Relaxed surfaces of Zr9Al5Ru12Sb2Cs2 (P-4m2)

Miller indices refer to the conventional cell with roughly a = 4.5 Å, c = 32.7 Å. A slab's termination, or an adsorbate's site, needn't be the most stable one. Unless it was free, the lattice is the bulk crystal's, which may come from another functional.

A (001) slab (5 Al, 2 Cs, 12 Ru, 2 Sb and 9 Zr atoms), relaxed in r2SCAN:
30
Lattice="4.4796 0 0 0 4.4796 0 0 0 43.1464" pbc="T T F"
Cs 0 2.24 8.148
Sb 2.24 0 10.098
Zr 0 0 12.153
Zr 2.24 2.24 12.236
Ru 0 2.24 13.7
Ru 2.24 0 13.762
Zr 0 0 15.438
Al 2.24 2.24 15.396
Ru 2.24 0 16.902
Ru 0 2.24 16.899
Al 0 0 18.486
Zr 2.24 2.24 18.489
Ru 2.24 0 20.018
Ru 0 2.24 20.018
Zr 0 0 21.573
Al 2.24 2.24 21.573
Ru 2.24 0 23.128
Ru 0 2.24 23.128
Al 0 0 24.661
Zr 2.24 2.24 24.657
Ru 2.24 0 26.247
Ru 0 2.24 26.245
Zr 0 0 27.709
Al 2.24 2.24 27.751
Ru 2.24 0 29.446
Ru 0 2.24 29.384
Zr 2.24 2.24 30.91
Zr 0 0 30.993
Sb 0 2.24 33.048
Cs 2.24 0 34.998

A (001) slab with Cs4Sb2 beyond the crystal's formula (5 Al, 6 Cs, 12 Ru, 4 Sb and 9 Zr atoms), relaxed in r2SCAN:
36
Lattice="4.4796 0 0 0 4.4796 0 0 0 56.9302" pbc="T T F"
Cs 2.177 0.062 8.016
Sb 4.417 2.302 10.145
Cs 2.177 0.062 12.19
Cs 4.417 2.302 15.07
Sb 2.177 0.062 16.977
Zr 4.417 0.062 19.043
Zr 2.178 2.302 19.126
Ru 4.417 2.302 20.591
Ru 2.178 0.062 20.656
Zr 4.417 0.062 22.328
Al 2.178 2.302 22.286
Ru 2.178 0.062 23.794
Ru 4.417 2.302 23.792
Al 4.417 0.062 25.378
Zr 2.178 2.302 25.381
Ru 2.178 0.062 26.911
Ru 4.417 2.302 26.91
Zr 4.417 0.062 28.465
Al 2.178 2.302 28.465
Ru 2.178 0.062 30.02
Ru 4.417 2.302 30.02
Zr 2.178 2.302 31.549
Al 4.417 0.062 31.553
Ru 2.178 0.062 33.139
Ru 4.417 2.302 33.136
Zr 4.417 0.062 34.602
Al 2.178 2.302 34.644
Ru 2.178 0.062 36.34
Ru 4.417 2.302 36.274
Zr 2.178 2.302 37.804
Zr 4.417 0.062 37.887
Sb 4.418 2.302 39.953
Cs 2.178 0.062 41.86
Cs 4.418 2.302 44.74
Sb 2.178 0.062 46.785
Cs 4.418 2.302 48.914
